Relaxed structures: P-62m Pd2Si(10-10) on I41/amd ThSiO4(100)

2 cells of Pd2Si(10-10) on 1 of ThSiO4(100), with [1-210] along [001]; the film is strained by +2.0% and −2.1% in the plane and +0.2% along its normal. The learned potential PET-MAD placed the film on the substrate, for up to three pairs of terminations. DFT then relaxed up to 6 Å on each side of the interface, with the rest of the substrate held and the rest of the film rigid, and the same atoms of each slab alone.

The interface (48 O, 36 Pd, 30 Si and 12 Th atoms), relaxed in r2SCAN+rVV10:
126
Lattice="6.3307 0 0 0 7.1245 0 0 0 50.4" pbc="T T F"
O 5.184 3.557 6.784
O 5.887 7.122 6.78
O 3.647 1.237 7.881
O 1.098 2.316 7.878
Si 0.012 3.557 7.895
O 1.097 4.799 7.875
O 3.648 5.877 7.877
Si 4.732 7.12 7.896
Th 3.281 3.558 7.977
Th 1.461 7.118 7.978
O 5.721 7.122 9.248
O 5.36 3.561 9.251
O 2.652 3.563 10.232
O 2.095 7.12 10.232
O 4.195 1.256 11.501
O 0.554 2.298 11.502
Si 1.593 3.56 11.488
Th 4.765 3.557 11.504
O 0.553 4.82 11.504
O 4.195 5.859 11.502
Si 3.154 7.119 11.487
Th 6.312 7.122 11.503
O 2.121 0 12.753
O 2.627 3.562 12.753
O 5.792 0 13.794
O 5.287 3.562 13.794
Th 1.583 0 15.055
Si 4.748 0 15.055
O 3.704 1.261 15.055
O 1.044 2.302 15.055
Si 0 3.562 15.055
Th 3.165 3.562 15.055
O 1.044 4.823 15.055
O 3.704 5.864 15.055
O 5.792 0 16.315
O 5.287 3.562 16.315
O 2.121 0 17.356
O 2.627 3.562 17.356
Th 0 0 18.617
Si 3.165 0 18.617
O 4.21 1.261 18.617
O 0.539 2.302 18.617
Si 1.583 3.562 18.617
Th 4.748 3.562 18.617
O 0.539 4.823 18.617
O 4.21 5.864 18.617
O 2.121 0 19.877
O 2.627 3.562 19.877
O 5.792 0 20.919
O 5.287 3.562 20.919
Th 1.571 0 22.17
Si 4.76 0 22.201
O 3.709 1.257 22.193
O 1.046 2.306 22.181
Th 3.179 3.563 22.161
Si 6.329 3.563 22.186
O 1.046 4.819 22.18
O 3.708 5.868 22.193
O 5.28 3.564 23.443
O 5.81 0.001 23.459
O 2.094 0.002 24.464
O 2.666 3.566 24.456
Si 3.237 0.004 25.602
O 4.254 1.268 25.621
O 0.513 2.299 25.601
Si 1.526 3.566 25.603
O 0.512 4.833 25.602
O 4.253 5.864 25.626
Th 0.029 0.004 25.837
Th 4.755 3.566 25.771
O 2.255 0.008 26.914
O 2.517 3.567 26.904
Pd 4.289 1.755 28.48
Pd 4.289 5.387 28.479
Si 2.517 0.009 28.648
Si 2.541 3.571 28.642
Pd 0.089 0.009 28.931
Pd 0.078 3.571 28.875
Pd 1.878 1.801 30.121
Pd 1.878 5.341 30.122
Si 5.761 1.806 30.429
Si 5.761 5.338 30.428
Pd 4.062 0.009 30.612
Pd 4.068 3.572 30.579
Pd 0.338 0.011 31.881
Pd 0.345 3.573 31.887
Si 2.608 0.021 32.411
Si 2.623 3.583 32.4
Pd 4.6 1.799 32.714
Pd 4.601 5.346 32.715
Pd 1.355 1.793 33.869
Pd 1.355 5.356 33.869
Si 5.802 0.011 34.198
Si 5.802 3.573 34.198
Pd 3.458 0.011 34.594
Pd 3.458 3.573 34.594
Pd 0.961 0.005 36.075
Si 2.629 1.79 36.075
Pd 5.128 1.781 36.073
Pd 0.961 3.567 36.075
Pd 5.128 5.343 36.073
Si 2.629 5.353 36.075
Pd 3.459 0.01 37.554
Pd 3.459 3.572 37.554
Si 5.803 0.012 37.953
Si 5.803 3.575 37.953
Pd 1.357 1.793 38.281
Pd 1.357 5.355 38.281
Pd 4.566 1.791 39.418
Pd 4.566 5.353 39.418
Si 2.604 0.018 39.764
Si 2.604 3.58 39.764
Pd 0.29 0.011 40.206
Pd 0.29 3.573 40.206
Pd 4.112 0.01 41.556
Pd 4.112 3.572 41.556
Pd 1.887 1.792 41.741
Si 5.759 1.792 41.727
Pd 1.887 5.354 41.741
Si 5.759 5.354 41.727
Pd 0.179 0.012 43.191
Pd 0.179 3.574 43.191
Si 2.552 0.011 43.437
Si 2.552 3.574 43.437
Pd 4.122 1.792 43.67
Pd 4.122 5.354 43.67

The slab of I41/amd ThSiO4(100) alone (48 O, 12 Si and 12 Th atoms), relaxed in r2SCAN+rVV10:
72
Lattice="6.3307 0 0 0 7.1245 0 0 0 33.6" pbc="T T F"
O 5.184 3.557 6.747
O 5.887 7.122 6.744
O 3.647 1.237 7.845
O 1.098 2.316 7.842
O 1.097 4.799 7.839
O 3.648 5.877 7.84
Si 0.012 3.557 7.859
Th 3.281 3.558 7.94
Th 1.461 7.118 7.941
Si 4.732 7.12 7.859
O 5.36 3.561 9.215
O 5.721 7.122 9.212
O 2.652 3.563 10.195
O 2.095 7.12 10.196
O 4.195 1.256 11.465
O 0.554 2.298 11.465
Si 1.593 3.56 11.451
Th 4.765 3.557 11.467
O 0.553 4.82 11.468
O 4.195 5.859 11.466
Si 3.154 7.119 11.45
Th 6.312 7.122 11.466
O 2.121 0 12.716
O 2.627 3.562 12.716
O 5.792 0 13.758
O 5.287 3.562 13.758
Th 1.583 0 15.018
Si 4.748 0 15.018
O 3.704 1.261 15.018
O 1.044 2.302 15.018
Si 0 3.562 15.018
Th 3.165 3.562 15.018
O 1.044 4.823 15.018
O 3.704 5.864 15.018
O 5.792 0 16.279
O 5.287 3.562 16.279
O 2.121 0 17.32
O 2.627 3.562 17.32
Th 0 0 18.58
Si 3.165 0 18.58
O 4.21 1.261 18.58
O 0.539 2.302 18.58
Si 1.583 3.562 18.58
Th 4.748 3.562 18.58
O 0.539 4.823 18.58
O 4.21 5.864 18.58
O 2.121 0 19.841
O 2.627 3.562 19.841
O 5.792 0 20.882
O 5.287 3.562 20.882
Th 1.602 -0.001 22.135
O 3.721 1.261 22.145
O 1.027 2.3 22.145
Th 3.146 3.562 22.135
O 1.027 4.824 22.145
O 3.721 5.862 22.145
Si 4.764 0 22.154
Si 6.315 3.562 22.154
O 5.257 3.561 23.413
O 5.822 7.123 23.413
O 2.539 3.561 24.403
O 2.209 7.123 24.403
Th 4.621 3.56 25.679
Th 0.127 7.122 25.679
O 4.271 1.239 25.783
O 0.477 2.32 25.782
Si 1.559 3.56 25.753
O 0.477 4.801 25.783
O 4.271 5.882 25.783
Si 3.189 7.123 25.753
O 2.71 3.561 26.875
O 2.039 7.122 26.875

The strained slab of P-62m Pd2Si(10-10) alone (36 Pd and 18 Si atoms), relaxed in r2SCAN+rVV10:
54
Lattice="6.3307 0 0 0 7.1245 0 0 0 28.8" pbc="T T F"
Pd 4.106 1.796 6.804
Pd 4.107 5.359 6.804
Si 2.528 0.013 7.045
Si 2.528 3.579 7.045
Pd 0.171 0.013 7.254
Pd 0.171 3.579 7.254
Pd 1.884 1.796 8.716
Si 5.75 1.796 8.705
Pd 1.885 5.358 8.724
Si 5.75 5.359 8.71
Pd 4.099 0.015 8.918
Pd 4.099 3.577 8.918
Pd 0.295 0.017 10.24
Pd 0.295 3.576 10.24
Si 2.604 0.021 10.715
Si 2.604 3.582 10.715
Pd 4.592 1.796 11.053
Pd 4.595 5.358 11.053
Pd 1.355 1.798 12.195
Pd 1.355 5.36 12.195
Si 5.803 0.015 12.523
Si 5.803 3.578 12.523
Pd 3.458 0.015 12.919
Pd 3.458 3.577 12.919
Pd 0.961 0.009 14.4
Si 2.629 1.795 14.4
Pd 5.128 1.785 14.399
Pd 0.961 3.572 14.4
Pd 5.128 5.348 14.399
Si 2.629 5.357 14.4
Pd 3.46 0.014 15.879
Pd 3.46 3.577 15.879
Si 5.803 0.017 16.278
Si 5.803 3.579 16.278
Pd 1.357 1.797 16.606
Pd 1.357 5.36 16.606
Pd 4.566 1.795 17.743
Pd 4.566 5.357 17.743
Si 2.604 0.023 18.089
Si 2.604 3.585 18.089
Pd 0.291 0.015 18.531
Pd 0.291 3.577 18.531
Pd 4.113 0.015 19.881
Pd 4.113 3.577 19.881
Pd 1.887 1.796 20.066
Si 5.76 1.797 20.052
Pd 1.887 5.359 20.066
Si 5.76 5.359 20.052
Pd 0.179 0.016 21.517
Pd 0.179 3.579 21.517
Si 2.552 0.016 21.762
Si 2.552 3.578 21.762
Pd 4.123 1.796 21.995
Pd 4.123 5.358 21.995

The interface (48 O, 36 Pd, 30 Si and 12 Th atoms), relaxed in r2SCAN+rVV10:
126
Lattice="6.3307 0 0 0 7.1245 0 0 0 50.4" pbc="T T F"
O 5.184 3.557 6.681
O 5.887 7.122 6.678
O 3.647 1.237 7.779
O 1.098 2.316 7.776
Si 0.012 3.557 7.793
O 1.097 4.799 7.773
O 3.648 5.877 7.775
Si 4.732 7.12 7.794
Th 3.281 3.558 7.875
Th 1.461 7.118 7.876
O 5.36 3.561 9.149
O 5.721 7.122 9.146
O 2.652 3.563 10.13
O 2.095 7.12 10.13
O 4.195 1.256 11.399
O 0.554 2.298 11.4
Si 1.593 3.56 11.386
Th 4.765 3.557 11.402
O 0.553 4.82 11.402
O 4.195 5.859 11.4
Si 3.154 7.119 11.385
Th 6.312 7.122 11.401
O 2.121 0 12.651
O 2.627 3.562 12.651
O 5.792 0 13.692
O 5.287 3.562 13.692
Th 1.583 0 14.953
Si 4.748 0 14.953
O 3.704 1.261 14.953
O 1.044 2.302 14.953
Si 0 3.562 14.953
Th 3.165 3.562 14.953
O 1.044 4.823 14.953
O 3.704 5.864 14.953
O 5.792 0 16.213
O 5.287 3.562 16.213
O 2.121 0 17.254
O 2.627 3.562 17.254
Th 0 0 18.515
Si 3.165 0 18.515
O 4.21 1.261 18.515
O 0.539 2.302 18.515
Si 1.583 3.562 18.515
Th 4.748 3.562 18.515
O 0.539 4.823 18.515
O 4.21 5.864 18.515
O 2.121 0 19.775
O 2.627 3.562 19.775
O 5.792 0 20.817
O 5.287 3.562 20.817
Th 1.567 0 22.058
Si 4.748 0 22.085
O 3.701 1.257 22.076
O 1.036 2.305 22.093
Th 3.174 3.562 22.065
Si 6.315 3.562 22.101
O 1.036 4.819 22.093
O 3.701 5.867 22.076
O 5.793 0 23.345
O 5.261 3.562 23.357
O 2.082 -0.001 24.345
O 2.652 3.562 24.361
O 4.228 1.265 25.511
O 0.482 2.3 25.512
Si 1.505 3.561 25.497
O 0.482 4.822 25.513
O 4.229 5.857 25.511
Si 3.213 7.123 25.501
Th 6.32 -0.001 25.673
Th 4.713 3.561 25.731
O 2.489 3.561 26.807
O 2.205 7.123 26.784
Pd 0.378 1.839 28.5
Si 2.142 3.56 28.525
Pd 0.378 5.281 28.5
Si 2.019 7.122 28.504
Pd 4.675 7.123 28.794
Pd 4.636 3.56 28.944
Pd 2.819 1.737 29.869
Pd 2.819 5.383 29.869
Si 5.2 1.723 30.379
Si 5.2 5.398 30.379
Pd 0.87 3.56 30.811
Pd 0.809 7.122 30.774
Pd 3.801 3.559 31.866
Pd 3.817 7.122 31.887
Si 1.994 1.775 32.232
Si 1.994 5.346 32.232
Pd 5.953 1.782 32.603
Pd 5.953 5.338 32.603
Si 5.144 0 34.092
Pd 3.476 1.777 34.092
Pd 1.312 3.553 34.09
Si 5.144 3.563 34.092
Pd 3.476 5.34 34.092
Pd 1.312 7.115 34.09
Pd 5.974 1.782 35.571
Pd 5.974 5.345 35.571
Si 1.987 1.785 35.97
Si 1.987 5.347 35.97
Pd 3.872 0.003 36.298
Pd 3.872 3.565 36.298
Pd 0.704 0.003 37.499
Pd 0.704 3.566 37.499
Si 5.152 1.783 37.828
Si 5.152 5.345 37.828
Pd 2.808 1.783 38.224
Pd 2.808 5.345 38.224
Pd 4.507 0.003 39.631
Pd 4.507 3.565 39.631
Si 1.975 0.004 39.672
Pd 0.31 1.785 39.727
Si 1.975 3.566 39.672
Pd 0.31 5.348 39.727
Pd 2.858 1.783 41.094
Pd 2.858 5.346 41.094
Si 5.171 1.796 41.618
Si 5.171 5.358 41.618
Pd 0.79 0.004 41.922
Pd 0.79 3.567 41.922
Pd 3.701 3.561 43.076
Pd 3.701 7.123 43.076
Si 1.962 1.786 43.336
Si 1.962 5.349 43.336
Pd 5.936 1.782 43.771
Pd 5.936 5.344 43.771

The strained slab of P-62m Pd2Si(10-10) alone (36 Pd and 18 Si atoms), relaxed in r2SCAN+rVV10:
54
Lattice="6.3307 0 0 0 7.1245 0 0 0 28.8" pbc="T T F"
Pd 0.468 1.778 6.718
Pd 0.468 5.338 6.718
Si 2.081 3.558 6.843
Si 2.08 7.12 6.842
Pd 4.577 3.558 7.137
Pd 4.577 7.121 7.135
Pd 2.821 1.776 8.246
Pd 2.821 5.34 8.246
Si 5.232 1.777 8.593
Si 5.232 5.34 8.593
Pd 0.769 3.558 8.997
Pd 0.767 7.12 8.996
Pd 3.766 3.557 10.204
Pd 3.767 7.119 10.204
Si 1.942 1.777 10.512
Si 1.942 5.34 10.512
Pd 5.914 1.776 10.872
Pd 5.914 5.338 10.872
Pd 3.426 1.775 12.369
Pd 1.263 3.551 12.367
Si 5.094 3.56 12.369
Pd 3.426 5.337 12.369
Pd 1.263 7.113 12.367
Si 5.094 7.123 12.369
Pd 5.925 1.78 13.848
Pd 5.925 5.342 13.848
Si 1.937 1.782 14.247
Si 1.937 5.345 14.247
Pd 3.822 0.001 14.575
Pd 3.822 3.563 14.575
Pd 0.654 0.001 15.776
Pd 0.654 3.563 15.776
Si 5.102 1.781 16.105
Si 5.102 5.343 16.105
Pd 2.758 1.781 16.501
Pd 2.758 5.343 16.501
Si 1.925 0.001 17.949
Pd 4.457 0 17.908
Si 1.925 3.563 17.949
Pd 4.457 3.562 17.908
Pd 0.26 1.783 18.004
Pd 0.26 5.345 18.004
Pd 2.808 1.781 19.371
Pd 2.808 5.343 19.371
Si 5.122 1.794 19.895
Si 5.122 5.356 19.895
Pd 0.74 0.002 20.199
Pd 0.74 3.564 20.199
Pd 3.652 3.558 21.353
Pd 3.652 7.12 21.353
Si 1.912 1.784 21.613
Si 1.912 5.346 21.613
Pd 5.886 1.78 22.048
Pd 5.886 5.342 22.048

The interface (48 O, 36 Pd, 30 Si and 12 Th atoms), relaxed in r2SCAN+rVV10:
126
Lattice="6.3307 0 0 0 7.1245 0 0 0 50.4" pbc="T T F"
O 5.184 3.557 6.843
O 5.887 7.122 6.84
O 3.647 1.237 7.941
O 1.098 2.316 7.938
O 1.097 4.799 7.935
O 3.648 5.877 7.936
Si 0.012 3.557 7.955
Th 3.281 3.558 8.037
Th 1.461 7.118 8.037
Si 4.732 7.12 7.955
O 5.36 3.561 9.311
O 5.721 7.122 9.308
O 2.652 3.563 10.292
O 2.095 7.12 10.292
Si 1.593 3.56 11.547
Si 3.154 7.119 11.547
O 4.195 1.256 11.561
O 0.554 2.298 11.561
Th 4.765 3.557 11.564
O 0.553 4.82 11.564
O 4.195 5.859 11.562
Th 6.312 7.122 11.562
O 2.121 0 12.813
O 2.627 3.562 12.813
O 5.792 0 13.854
O 5.287 3.562 13.854
Th 1.583 0 15.114
Si 4.748 0 15.114
O 3.704 1.261 15.114
O 1.044 2.302 15.114
Si 0 3.562 15.114
Th 3.165 3.562 15.114
O 1.044 4.823 15.114
O 3.704 5.864 15.114
O 5.792 0 16.375
O 5.287 3.562 16.375
O 2.121 0 17.416
O 2.627 3.562 17.416
Th 0 0 18.677
Si 3.165 0 18.677
O 4.21 1.261 18.677
O 0.539 2.302 18.677
Si 1.583 3.562 18.677
Th 4.748 3.562 18.677
O 0.539 4.823 18.677
O 4.21 5.864 18.677
O 2.121 0 19.937
O 2.627 3.562 19.937
O 5.792 0 20.978
O 5.287 3.562 20.978
Th 1.572 0 22.226
O 1.044 2.305 22.24
Th 3.178 3.562 22.219
Si 6.327 3.562 22.249
O 1.044 4.819 22.24
Si 4.761 0 22.261
O 3.71 1.256 22.253
O 3.71 5.868 22.253
O 5.813 -0.001 23.517
O 5.278 3.562 23.507
O 2.651 3.562 24.503
O 2.085 7.123 24.523
O 4.256 1.259 25.667
O 0.502 2.295 25.67
Si 1.517 3.561 25.657
O 0.502 4.828 25.671
O 4.256 5.864 25.668
Si 3.232 7.124 25.659
Th 4.738 3.561 25.837
Th 0.024 7.124 25.887
O 2.519 3.562 26.941
O 2.246 0 26.969
Si 2.633 0 28.684
Pd 4.396 1.722 28.657
Si 2.77 3.562 28.652
Pd 4.396 5.402 28.656
Pd 0.13 3.562 28.937
Pd 0.161 0 29.129
Pd 1.97 1.834 30.061
Pd 1.97 5.291 30.06
Si 5.933 1.849 30.507
Si 5.932 5.275 30.506
Pd 4.047 3.563 30.922
Pd 3.992 -0.001 30.951
Pd 1.098 0.001 32.174
Pd 1.085 3.562 32.202
Si 2.797 1.78 32.391
Si 2.797 5.344 32.391
Pd 5.305 1.778 32.744
Pd 5.306 5.346 32.744
Pd 3.533 3.561 33.863
Pd 3.533 7.123 33.863
Si 5.876 0.001 34.263
Si 5.876 3.563 34.263
Pd 1.43 1.782 34.591
Pd 1.43 5.344 34.591
Pd 4.593 1.782 35.792
Pd 4.593 5.344 35.792
Si 2.71 0 36.12
Si 2.71 3.562 36.12
Pd 0.366 0 36.517
Pd 0.366 3.562 36.517
Pd 2.036 1.77 37.996
Si 5.868 1.779 37.998
Pd 4.199 3.556 37.998
Pd 2.036 5.332 37.996
Si 5.868 5.341 37.998
Pd 4.199 7.118 37.998
Pd 0.357 3.557 39.489
Pd 0.357 7.119 39.489
Si 2.718 0.002 39.855
Si 2.718 3.564 39.855
Pd 4.547 1.777 40.152
Pd 4.547 5.339 40.152
Pd 1.52 1.776 41.35
Pd 1.52 5.339 41.35
Si 5.991 0 41.766
Si 5.991 3.562 41.766
Pd 3.601 3.559 42.105
Pd 3.601 7.121 42.105
Pd 5.356 1.78 43.249
Pd 5.356 5.342 43.249
Si 2.839 1.778 43.526
Si 2.839 5.34 43.526
Pd 1.241 3.56 43.615
Pd 1.241 7.122 43.615

The strained slab of P-62m Pd2Si(10-10) alone (36 Pd and 18 Si atoms), relaxed in r2SCAN+rVV10:
54
Lattice="6.3307 0 0 0 7.1245 0 0 0 28" pbc="T T F"
Pd 4.146 1.78 6.476
Pd 4.146 5.343 6.476
Si 2.549 -0.001 6.607
Si 2.551 3.562 6.606
Pd 0.085 0 6.875
Pd 0.085 3.562 6.87
Pd 1.813 1.782 8.056
Pd 1.813 5.342 8.057
Si 5.747 1.783 8.292
Si 5.747 5.341 8.292
Pd 3.933 3.562 8.752
Pd 3.931 7.124 8.753
Pd 1.054 3.561 10.163
Pd 1.054 7.124 10.162
Si 2.75 1.78 10.286
Si 2.75 5.342 10.286
Pd 5.256 1.78 10.588
Pd 5.256 5.343 10.588
Pd 3.521 3.56 11.745
Pd 3.521 7.122 11.745
Si 5.864 0 12.144
Si 5.864 3.562 12.144
Pd 1.419 1.781 12.472
Pd 1.419 5.343 12.472
Pd 4.582 1.781 13.673
Pd 4.582 5.343 13.673
Si 2.699 3.561 14.002
Si 2.699 7.123 14.002
Pd 0.354 3.561 14.398
Pd 0.354 7.123 14.398
Pd 2.025 1.769 15.877
Si 5.857 1.778 15.879
Pd 4.188 3.555 15.879
Pd 2.025 5.331 15.877
Si 5.857 5.34 15.879
Pd 4.188 7.117 15.879
Pd 0.346 3.556 17.37
Pd 0.346 7.118 17.37
Si 2.707 0.001 17.737
Si 2.707 3.563 17.737
Pd 4.536 1.776 18.033
Pd 4.536 5.338 18.033
Pd 1.509 1.775 19.232
Pd 1.509 5.337 19.232
Si 5.98 3.561 19.648
Si 5.98 7.123 19.648
Pd 3.59 3.558 19.986
Pd 3.59 7.12 19.986
Pd 5.345 1.779 21.13
Pd 5.345 5.341 21.13
Si 2.827 1.776 21.407
Si 2.827 5.339 21.407
Pd 1.23 3.559 21.497
Pd 1.23 7.121 21.497
